Relaxed structures: NiAl(110) on W-ended WC(0001) (tungsten carbide structure)

The metal film is strained to fit the substrate, and the learned potential PET-MAD placed it. DFT then relaxed the substrate's upper half and the film's two nearest planes, with the rest of the film rigid.

The substrate's slab alone (33 C and 33 W atoms), relaxed in r2SCAN+rVV10:
66
Lattice="4.36 2.5173 0 -10.1734 12.5863 0 0 0 26.1675" pbc="T T F"
C 1.447 0.84 5.5
C -0.007 3.357 5.5
C 2.9 3.357 5.5
C -4.367 5.874 5.5
C -1.46 5.874 5.5
C 1.447 5.874 5.5
C -5.82 8.392 5.5
C -2.913 8.392 5.5
C -7.273 10.909 5.5
C -4.367 10.909 5.5
C -5.82 13.426 5.5
W -1.456 2.518 6.59
W 1.45 2.518 6.59
W 4.357 2.518 6.59
W -2.91 5.036 6.59
W -0.003 5.036 6.59
W -4.363 7.553 6.59
W -1.456 7.553 6.59
W -5.817 10.07 6.59
W -2.91 10.07 6.59
W -7.27 12.587 6.59
W -4.363 12.587 6.59
C 1.453 0.839 8.089
C 0 3.356 8.089
C 2.907 3.356 8.089
C -4.36 5.874 8.089
C -1.453 5.874 8.089
C 1.453 5.874 8.089
C -5.813 8.391 8.089
C -2.907 8.391 8.089
C -7.267 10.908 8.089
C -4.36 10.908 8.089
C -5.813 13.425 8.089
W -1.454 2.517 9.46
W 1.452 2.517 9.46
W 4.359 2.517 9.46
W -2.908 5.034 9.46
W -0.001 5.034 9.46
W -4.361 7.551 9.46
W -1.454 7.551 9.46
W -5.814 10.069 9.46
W -2.908 10.069 9.46
W -7.268 12.586 9.46
W -4.361 12.586 9.46
C 1.452 0.838 10.905
C -0.002 3.356 10.905
C 2.905 3.356 10.905
C -4.362 5.873 10.905
C -1.455 5.873 10.905
C 1.452 5.873 10.905
C -5.815 8.39 10.905
C -2.908 8.39 10.905
C -7.268 10.908 10.905
C -4.362 10.908 10.905
C -5.815 13.425 10.905
W -1.454 2.517 12.259
W 1.453 2.517 12.259
W 4.359 2.517 12.259
W -2.907 5.034 12.259
W 0 5.034 12.259
W -4.361 7.552 12.259
W -1.454 7.552 12.259
W -5.814 10.069 12.259
W -2.907 10.069 12.259
W -7.267 12.586 12.259
W -4.361 12.586 12.259

The strained film alone (28 Al and 28 Ni atoms), relaxed in r2SCAN+rVV10:
56
Lattice="4.36 2.5173 0 -10.1734 12.5863 0 0 0 26.1675" pbc="T T F"
Al 0.628 1.823 14.506
Al -2.071 2.902 14.506
Al -0.41 6.498 14.506
Al -3.109 7.577 14.506
Al -5.808 8.655 14.506
Al -4.147 12.252 14.506
Al -6.847 13.33 14.506
Ni 2.808 3.081 14.717
Ni 0.109 4.16 14.717
Ni -2.59 5.239 14.717
Ni -0.929 8.835 14.717
Ni -3.628 9.914 14.717
Ni -6.328 10.993 14.717
Ni -9.027 12.072 14.717
Ni 1.977 1.282 16.633
Ni -0.722 2.361 16.633
Al 4.157 2.541 16.603
Al 1.458 3.62 16.603
Al -1.241 4.698 16.603
Al -3.94 5.777 16.603
Ni 0.939 5.957 16.633
Ni -1.76 7.036 16.633
Ni -4.459 8.115 16.633
Ni -7.158 9.194 16.633
Al -2.279 9.373 16.603
Al -4.978 10.452 16.603
Al -7.677 11.531 16.603
Ni -5.497 12.79 16.633
Al 0.628 1.821 18.611
Al -2.071 2.9 18.611
Ni 2.808 3.08 18.611
Ni 0.109 4.159 18.611
Ni -2.59 5.238 18.611
Al -0.41 6.496 18.611
Al -3.109 7.575 18.611
Al -5.808 8.654 18.611
Ni -0.929 8.834 18.611
Ni -3.628 9.913 18.611
Ni -6.327 10.991 18.611
Ni -9.027 12.07 18.611
Al -4.147 12.25 18.611
Al -6.847 13.329 18.611
Ni 1.977 1.282 20.631
Ni -0.722 2.361 20.631
Al 4.157 2.541 20.631
Al 1.458 3.619 20.631
Al -1.241 4.698 20.631
Al -3.94 5.777 20.631
Ni 0.939 5.957 20.631
Ni -1.76 7.036 20.631
Ni -4.459 8.114 20.631
Ni -7.158 9.193 20.631
Al -2.279 9.373 20.631
Al -4.978 10.452 20.631
Al -7.677 11.531 20.631
Ni -5.497 12.789 20.631
